Relaxed point defects in PbTb5Te4 (I4/m)

Each is one defect in a periodic cell, named by the atoms that it adds and removes. Nearby atoms may have rearranged, and its site needn't be the most stable one. Unless it was free, the lattice is the bulk crystal's, which may come from another functional.

One Te vacancy (Pb5Tb25Te19), relaxed in r2SCAN+rVV10:
49
Lattice="0 9.7617 0 4.8809 -4.8809 15.401 19.5235 0 30.8021" pbc="T T T"
Tb 2.861 -0.985 6.14
Te 1.933 5.833 6.076
Te 2.936 -0.958 9.241
Pb 4.876 4.884 9.238
Tb 3.914 2.008 9.258
Tb 5.85 7.759 9.267
Te 5.823 -1.946 12.332
Te 3.915 1.932 12.323
Tb 4.883 4.866 12.329
Tb 6.866 0.97 12.441
Tb 5.846 -1.942 15.401
Tb 9.663 -0.017 15.401
Tb 7.779 3.774 15.401
Pb 4.928 4.907 15.401
Te 8.783 6.73 15.401
Tb 6.866 0.97 18.361
Tb 8.767 -2.873 18.465
Pb 9.747 -0.009 18.472
Tb 10.729 2.849 18.461
Te 7.829 3.917 18.475
Te 11.689 5.828 18.511
Te 8.804 -2.953 21.565
Te 12.698 -0.958 21.561
Tb 9.752 -0.001 21.55
Te 10.717 2.947 21.566
Tb 11.773 5.852 21.619
Te 13.685 1.927 24.637
Te 15.598 7.828 24.636
Te 11.695 -3.929 24.725
Tb 12.623 -0.985 24.662
Tb 14.633 4.879 24.652
Te 12.71 -0.964 27.728
Te 16.57 0.947 27.692
Tb 13.648 2.008 27.738
Tb 17.519 3.907 27.745
Pb 14.628 4.872 27.731
Tb 15.61 7.73 27.742
Te 15.691 -1.982 30.802
Tb 16.661 0.967 30.802
Te 17.524 3.939 30.802
Tb 18.689 6.851 30.802
Tb 19.525 -0.015 33.873
Te 20.466 2.935 33.87
Tb 17.519 3.907 33.858
Te 18.558 6.813 33.88
Tb 18.557 -2.873 36.944
Tb 20.492 2.878 36.935
Pb 19.519 0.003 36.965
Tb 21.534 5.852 39.985
